Relaxed structures: I-42d CuInS2(101) on P4mm BaTiO3(110)

2 cells of CuInS2(101) on 3 of BaTiO3(110), with [010] along [1-10]; the film is strained by +2.3% and −2.2% in the plane and −0.2% along its normal. The learned potential PET-MAD placed the film on the substrate, for up to three pairs of terminations. DFT then relaxed up to 6 Å on each side of the interface, with the rest of the substrate held and the rest of the film rigid, and the same atoms of each slab alone.

The interface (21 Ba, 20 Cu, 20 In, 63 O, 40 S and 21 Ti atoms), relaxed in r2SCAN+rVV10:
185
Lattice="0 5.6231 0 -12.1137 0 0 0 0 57.6" pbc="T T F"
O -10.14 1.396 6.756
O -6.103 1.396 6.756
O -2.065 1.396 6.756
Ba -8.078 5.618 7.777
Ba -4.04 5.618 7.777
Ba -0.002 5.618 7.777
O -8.149 2.929 7.939
O -4.111 2.929 7.939
O -0.073 2.929 7.939
Ti -10.055 2.592 8.02
Ti -6.017 2.592 8.02
Ti -1.979 2.592 8.02
O -10.158 4.353 9.263
O -6.12 4.353 9.263
O -2.082 4.353 9.263
O -10.129 1.456 9.427
O -6.091 1.456 9.427
O -2.053 1.456 9.427
Ti -10.01 5.542 10.733
Ti -5.972 5.542 10.733
Ti -1.934 5.542 10.733
O -8.167 5.612 10.731
O -4.129 5.612 10.731
O -0.091 5.612 10.731
Ba -12.098 2.79 10.776
Ba -8.06 2.79 10.776
Ba -4.022 2.79 10.776
O -10.139 1.406 12.159
O -6.101 1.406 12.159
O -2.063 1.406 12.159
O -10.139 4.217 12.159
O -6.101 4.217 12.159
O -2.063 4.217 12.159
Ba -12.101 0 13.564
Ba -8.063 0 13.564
Ba -4.025 0 13.564
Ti -10.026 2.812 13.564
O -8.161 2.812 13.564
Ti -5.989 2.812 13.564
O -4.123 2.812 13.564
Ti -1.951 2.812 13.564
O -0.085 2.812 13.564
O -10.139 1.406 14.97
O -6.101 1.406 14.97
O -2.063 1.406 14.97
O -10.139 4.217 14.97
O -6.101 4.217 14.97
O -2.063 4.217 14.97
Ti -10.026 0 16.376
O -8.161 0 16.376
Ti -5.989 0 16.376
O -4.123 0 16.376
Ti -1.951 0 16.376
O -0.085 0 16.376
Ba -12.101 2.812 16.376
Ba -8.063 2.812 16.376
Ba -4.025 2.812 16.376
O -10.139 1.406 17.782
O -6.101 1.406 17.782
O -2.063 1.406 17.782
O -10.139 4.217 17.782
O -6.101 4.217 17.782
O -2.063 4.217 17.782
Ba -12.101 0 19.187
Ba -8.063 0 19.187
Ba -4.025 0 19.187
Ti -10.026 2.812 19.187
O -8.161 2.812 19.187
Ti -5.989 2.812 19.187
O -4.123 2.812 19.187
Ti -1.951 2.812 19.187
O -0.085 2.812 19.187
O -2.071 1.446 20.534
O -10.131 1.407 20.59
O -6.109 1.411 20.642
O -10.13 4.212 20.608
O -6.104 4.212 20.593
O -2.072 4.239 20.63
Ba -0.021 2.801 21.939
O -4.144 0.038 22.007
Ti -5.949 0.053 22.032
Ba -8.033 2.803 21.978
Ba -4.01 2.845 21.999
Ti -10.019 5.568 21.957
O -8.177 5.617 22.014
O -0.082 5.619 22.017
Ti -1.952 5.587 22.064
O -2.054 1.549 23.243
O -10.138 1.385 23.364
O -6.088 4.168 23.381
O -10.12 4.293 23.462
O -2.145 4.437 23.517
O -6.12 1.3 23.553
Ti -10.059 2.683 24.609
O -0.057 2.915 24.59
Ti -1.911 2.631 24.749
O -8.209 2.815 24.74
Ti -5.971 2.947 24.744
O -4.122 2.821 24.844
Ba -12.067 5.62 24.896
Ba -8.133 5.604 24.882
Ba -4.045 0.025 25.27
O -1.909 1.309 25.866
O -6.224 4.158 26.114
O -10.354 1.743 26.166
S -6.706 1.288 27.192
S -1.121 3.959 27.242
In -11.153 2.702 27.829
In -7.229 3.563 27.892
S -9.469 4.529 28.049
S -3.284 1.481 28.413
In -1.488 5.572 29.04
In -5.48 0.802 29.254
S -11.59 1.255 29.771
S -5.711 4.011 29.827
Cu -3.814 2.794 30.23
Cu -9.72 5.54 30.168
S -7.989 1.304 30.702
S -1.95 3.944 30.89
Cu -0.088 2.69 31.47
Cu -6.395 5.557 31.538
S -10.446 4.129 31.904
S -4.435 1.262 31.987
In -8.58 2.671 32.705
In -2.523 5.482 32.705
S -0.702 1.43 33.322
S -6.759 4.242 33.322
In -4.938 2.671 33.936
In -10.995 5.483 33.936
S -9.114 1.285 34.696
S -3.057 4.096 34.696
Cu -1.316 2.667 35.159
Cu -7.372 5.479 35.159
S -5.561 1.128 35.778
S -11.618 3.939 35.778
Cu -9.808 2.663 36.401
Cu -3.752 5.475 36.401
S -2.015 1.287 36.859
S -8.072 4.099 36.859
In -6.195 2.671 37.619
In -0.138 5.482 37.619
S -10.431 1.43 38.236
S -4.374 4.242 38.236
In -2.553 2.671 38.85
In -8.61 5.483 38.85
S -6.729 1.285 39.61
S -0.672 4.096 39.61
Cu -11.044 2.667 40.073
Cu -4.987 5.479 40.073
S -3.176 1.128 40.692
S -9.233 3.939 40.692
Cu -7.423 2.663 41.315
Cu -1.367 5.475 41.315
S -11.744 1.287 41.773
S -5.687 4.099 41.773
In -3.81 2.671 42.533
In -9.867 5.482 42.533
S -8.046 1.43 43.15
S -1.989 4.242 43.15
In -0.168 2.671 43.764
In -6.225 5.483 43.764
S -4.344 1.285 44.524
S -10.4 4.096 44.524
Cu -8.659 2.667 44.987
Cu -2.603 5.479 44.987
S -0.791 1.128 45.606
S -6.848 3.939 45.606
Cu -5.032 2.676 46.227
Cu -11.089 5.487 46.227
S -9.356 1.299 46.69
S -3.299 4.111 46.69
In -1.432 2.681 47.433
In -7.489 5.493 47.433
S -5.597 1.369 48.03
S -11.654 4.181 48.03
In -9.879 2.574 48.798
In -3.822 5.385 48.798
S -1.795 1.149 49.373
S -7.852 3.96 49.373
Cu -11.78 0.16 49.556
Cu -5.723 2.971 49.556
Cu -3.055 2.685 50.182
Cu -9.112 5.496 50.182
S -10.463 1.375 50.842
S -4.406 4.187 50.842

The strained slab of I-42d CuInS2(101) alone (20 Cu, 20 In and 40 S atoms), relaxed in r2SCAN+rVV10:
80
Lattice="0 5.6231 0 -12.1137 0 0 0 0 38.4" pbc="T T F"
S -6.899 1.26 7.318
S -0.842 4.073 7.316
S -3.117 1.515 8.52
S -9.175 4.325 8.522
In -5.171 0.258 8.594
In -11.229 3.071 8.593
In -7.472 2.709 9.179
In -1.414 5.521 9.178
S -11.545 1.179 10.081
S -5.489 3.989 10.082
Cu -3.671 2.586 10.458
Cu -9.729 5.398 10.458
S -7.982 1.158 11.098
S -1.925 3.97 11.098
Cu -0.11 2.694 11.683
Cu -6.167 5.506 11.683
S -4.406 1.283 12.203
S -10.462 4.094 12.203
In -8.564 2.689 12.948
In -2.507 5.501 12.948
S -0.686 1.449 13.564
S -6.743 4.26 13.564
In -4.922 2.69 14.179
In -10.979 5.502 14.179
S -9.098 1.303 14.938
S -3.041 4.115 14.938
Cu -1.3 2.686 15.402
Cu -7.356 5.497 15.402
S -5.545 1.146 16.021
S -11.602 3.958 16.021
Cu -9.792 2.682 16.643
Cu -3.735 5.494 16.643
S -1.999 1.306 17.101
S -8.056 4.117 17.101
In -6.179 2.689 17.862
In -0.122 5.501 17.862
S -10.415 1.449 18.478
S -4.358 4.26 18.478
In -2.537 2.69 19.093
In -8.594 5.502 19.093
S -6.713 1.303 19.852
S -0.656 4.115 19.852
Cu -11.028 2.686 20.316
Cu -4.971 5.497 20.316
S -3.16 1.146 20.935
S -9.217 3.958 20.935
Cu -7.407 2.682 21.557
Cu -1.35 5.494 21.557
S -11.728 1.306 22.015
S -5.671 4.117 22.015
In -3.794 2.689 22.776
In -9.851 5.501 22.776
S -8.03 1.449 23.392
S -1.973 4.26 23.392
In -0.152 2.69 24.007
In -6.209 5.502 24.007
S -4.328 1.303 24.766
S -10.384 4.115 24.766
Cu -8.643 2.686 25.23
Cu -2.586 5.497 25.23
S -0.775 1.146 25.849
S -6.832 3.958 25.849
Cu -5.016 2.694 26.47
Cu -11.073 5.506 26.47
S -9.34 1.318 26.932
S -3.283 4.13 26.932
In -1.416 2.7 27.676
In -7.473 5.511 27.676
S -5.581 1.388 28.273
S -11.638 4.199 28.273
In -9.863 2.592 29.041
In -3.806 5.404 29.041
S -1.779 1.167 29.616
S -7.836 3.979 29.616
Cu -11.764 0.178 29.799
Cu -5.707 2.99 29.799
Cu -3.039 2.703 30.424
Cu -9.095 5.515 30.424
S -10.447 1.394 31.084
S -4.39 4.205 31.084

The interface (21 Ba, 20 Cu, 20 In, 63 O, 40 S and 21 Ti atoms), relaxed in r2SCAN+rVV10:
185
Lattice="0 5.6231 0 -12.1137 0 0 0 0 57.6" pbc="T T F"
O -10.14 1.396 6.729
O -6.103 1.396 6.729
O -2.065 1.396 6.729
Ba -8.078 5.618 7.75
Ba -4.04 5.618 7.75
Ba -0.002 5.618 7.75
O -8.149 2.929 7.912
O -4.111 2.929 7.912
O -0.073 2.929 7.912
Ti -10.055 2.592 7.993
Ti -6.017 2.592 7.993
Ti -1.979 2.592 7.993
O -10.158 4.353 9.236
O -6.12 4.353 9.236
O -2.082 4.353 9.236
O -10.129 1.456 9.399
O -6.091 1.456 9.399
O -2.053 1.456 9.399
Ba -12.098 2.79 10.749
Ba -8.06 2.79 10.749
Ba -4.022 2.79 10.749
Ti -10.01 5.542 10.706
Ti -5.972 5.542 10.706
Ti -1.934 5.542 10.706
O -8.167 5.612 10.703
O -4.129 5.612 10.703
O -0.091 5.612 10.703
O -10.139 1.406 12.131
O -6.101 1.406 12.131
O -2.063 1.406 12.131
O -10.139 4.217 12.131
O -6.101 4.217 12.131
O -2.063 4.217 12.131
Ba -12.101 0 13.537
Ba -8.063 0 13.537
Ba -4.025 0 13.537
Ti -10.026 2.812 13.537
O -8.161 2.812 13.537
Ti -5.989 2.812 13.537
O -4.123 2.812 13.537
Ti -1.951 2.812 13.537
O -0.085 2.812 13.537
O -10.139 1.406 14.943
O -6.101 1.406 14.943
O -2.063 1.406 14.943
O -10.139 4.217 14.943
O -6.101 4.217 14.943
O -2.063 4.217 14.943
Ti -10.026 0 16.349
O -8.161 0 16.349
Ti -5.989 0 16.349
O -4.123 0 16.349
Ti -1.951 0 16.349
O -0.085 0 16.349
Ba -12.101 2.812 16.349
Ba -8.063 2.812 16.349
Ba -4.025 2.812 16.349
O -10.139 1.406 17.754
O -6.101 1.406 17.754
O -2.063 1.406 17.754
O -10.139 4.217 17.754
O -6.101 4.217 17.754
O -2.063 4.217 17.754
Ba -12.101 0 19.16
Ba -8.063 0 19.16
Ba -4.025 0 19.16
Ti -10.026 2.812 19.16
O -8.161 2.812 19.16
Ti -5.989 2.812 19.16
O -4.123 2.812 19.16
Ti -1.951 2.812 19.16
O -0.085 2.812 19.16
O -10.139 1.437 20.53
O -2.07 1.42 20.539
O -6.103 1.417 20.613
O -10.128 4.236 20.602
O -6.101 4.213 20.556
O -2.075 4.221 20.587
Ba -12.078 2.807 21.924
Ba -4.037 2.829 21.939
O -8.148 0.018 21.996
O -4.15 0.017 21.989
Ti -5.988 0.056 21.986
Ba -8.081 2.808 21.972
Ti -9.992 5.573 22.018
Ti -1.936 5.569 21.959
O -0.101 5.616 21.981
O -2.059 1.445 23.271
O -10.162 1.491 23.273
O -6.118 4.175 23.321
O -6.11 1.282 23.53
O -10.111 4.38 23.481
O -2.107 4.356 23.453
Ti -1.952 2.655 24.61
O -0.097 2.894 24.629
Ti -10.059 2.625 24.734
O -4.093 2.864 24.687
Ti -5.988 2.981 24.684
O -8.179 2.798 24.759
Ba -4.032 0.012 24.924
Ba -0.035 0.011 24.868
Ba -8.046 5.608 25.012
O -10.192 1.351 25.945
O -2.055 1.522 26.005
O -6.142 4.134 26.056
Cu -3.08 2.531 27.335
S -10.913 4.072 27.291
S -5.072 1.462 27.453
Cu -9.923 0.334 27.673
Cu -6.055 3.458 27.843
S -2.357 4.28 28.465
Cu -0.295 5.302 28.459
S -8.311 1.491 28.589
In -4.333 0.053 29.267
In -10.253 2.832 29.296
S -0.027 1.305 29.935
S -6.092 4.059 29.952
In -7.927 0.01 30.513
In -1.907 2.842 30.494
S -3.746 1.395 31.286
S -9.821 4.228 31.302
Cu -11.586 0.006 31.747
Cu -5.507 2.775 31.771
S -7.343 1.552 32.369
S -1.286 4.364 32.369
Cu -3.095 0.017 32.992
Cu -9.152 2.828 32.992
S -10.889 1.393 33.45
S -4.832 4.204 33.45
In -6.709 0.009 34.21
In -0.652 2.821 34.21
S -2.473 1.25 34.827
S -8.53 4.062 34.827
In -10.351 0.009 35.441
In -4.294 2.82 35.441
S -6.175 1.395 36.201
S -0.118 4.207 36.201
Cu -1.859 0.013 36.664
Cu -7.916 2.825 36.664
S -9.728 1.552 37.283
S -3.671 4.364 37.283
Cu -5.481 0.017 37.906
Cu -11.537 2.828 37.906
S -1.16 1.393 38.364
S -7.217 4.204 38.364
In -9.094 0.009 39.124
In -3.037 2.821 39.124
S -4.858 1.25 39.74
S -10.915 4.062 39.74
In -0.622 0.009 40.355
In -6.679 2.82 40.355
S -8.56 1.395 41.114
S -2.503 4.207 41.114
Cu -4.245 0.013 41.578
Cu -10.301 2.825 41.578
S 0.001 1.552 42.197
S -6.056 4.364 42.197
Cu -7.865 0.017 42.82
Cu -1.809 2.828 42.82
S -3.545 1.393 43.278
S -9.602 4.204 43.278
In -11.479 0.009 44.038
In -5.422 2.821 44.038
S -7.243 1.25 44.654
S -1.186 4.062 44.654
In -3.007 0.009 45.269
In -9.064 2.82 45.269
S -10.962 1.416 46.015
S -4.906 4.227 46.015
Cu -6.668 0.003 46.532
Cu -0.611 2.815 46.532
S -2.426 1.539 47.119
S -8.483 4.351 47.119
Cu -10.231 0.11 47.76
Cu -4.174 2.921 47.76
S -5.99 1.518 48.136
S -12.047 4.33 48.136
In -7.972 2.8 49.037
In -1.915 5.612 49.037
In -11.729 2.438 49.625
In -5.672 5.249 49.625
S -9.675 1.183 49.695
S -3.618 3.995 49.695
S -1.343 1.436 50.9
S -7.4 4.248 50.9

The strained slab of I-42d CuInS2(101) alone (20 Cu, 20 In and 40 S atoms), relaxed in r2SCAN+rVV10:
80
Lattice="0 5.6231 0 -12.1137 0 0 0 0 38.4" pbc="T T F"
S -4.905 1.311 7.312
S -10.962 4.123 7.313
Cu -9.605 0.008 7.931
Cu -3.548 2.82 7.931
Cu -6.215 2.522 8.608
Cu -0.158 5.334 8.608
S -8.343 1.524 8.77
S -2.286 4.335 8.77
In -4.291 0.122 9.362
In -10.348 2.933 9.362
S -0.004 1.315 10.117
S -6.061 4.127 10.117
In -7.96 0.003 10.726
In -1.903 2.815 10.726
S -3.77 1.383 11.47
S -9.827 4.194 11.47
Cu -11.56 0.008 11.931
Cu -5.504 2.82 11.931
S -7.326 1.557 12.554
S -1.27 4.369 12.554
Cu -3.079 0.022 13.177
Cu -9.136 2.833 13.177
S -10.873 1.398 13.634
S -4.816 4.209 13.634
In -6.692 0.014 14.395
In -0.636 2.826 14.395
S -2.457 1.255 15.011
S -8.514 4.067 15.011
In -10.335 0.014 15.626
In -4.278 2.825 15.626
S -6.159 1.4 16.385
S -0.102 4.212 16.385
Cu -1.843 0.018 16.849
Cu -7.9 2.83 16.849
S -9.711 1.557 17.468
S -3.654 4.369 17.468
Cu -5.464 0.022 18.09
Cu -11.521 2.833 18.09
S -1.144 1.398 18.548
S -7.201 4.209 18.548
In -9.077 0.014 19.309
In -3.021 2.826 19.309
S -4.842 1.255 19.925
S -10.899 4.067 19.925
In -0.606 0.014 20.54
In -6.663 2.825 20.54
S -8.544 1.4 21.299
S -2.487 4.212 21.299
Cu -4.228 0.018 21.763
Cu -10.285 2.83 21.763
S -12.096 1.557 22.382
S -6.04 4.369 22.382
Cu -7.849 0.022 23.005
Cu -1.792 2.833 23.005
S -3.529 1.398 23.462
S -9.586 4.209 23.462
In -11.462 0.014 24.223
In -5.406 2.826 24.223
S -7.227 1.255 24.839
S -1.17 4.067 24.839
In -2.991 0.014 25.454
In -9.048 2.825 25.454
S -10.946 1.421 26.2
S -4.889 4.232 26.2
Cu -6.651 0.008 26.717
Cu -0.595 2.82 26.717
S -2.41 1.544 27.304
S -8.467 4.356 27.304
Cu -10.215 0.115 27.945
Cu -4.158 2.926 27.945
S -5.973 1.523 28.321
S -12.03 4.335 28.321
In -7.956 2.805 29.222
In -1.899 5.616 29.222
In -11.713 2.443 29.809
In -5.656 5.254 29.809
S -9.658 1.188 29.88
S -3.602 4 29.88
S -1.327 1.441 31.085
S -7.384 4.253 31.085
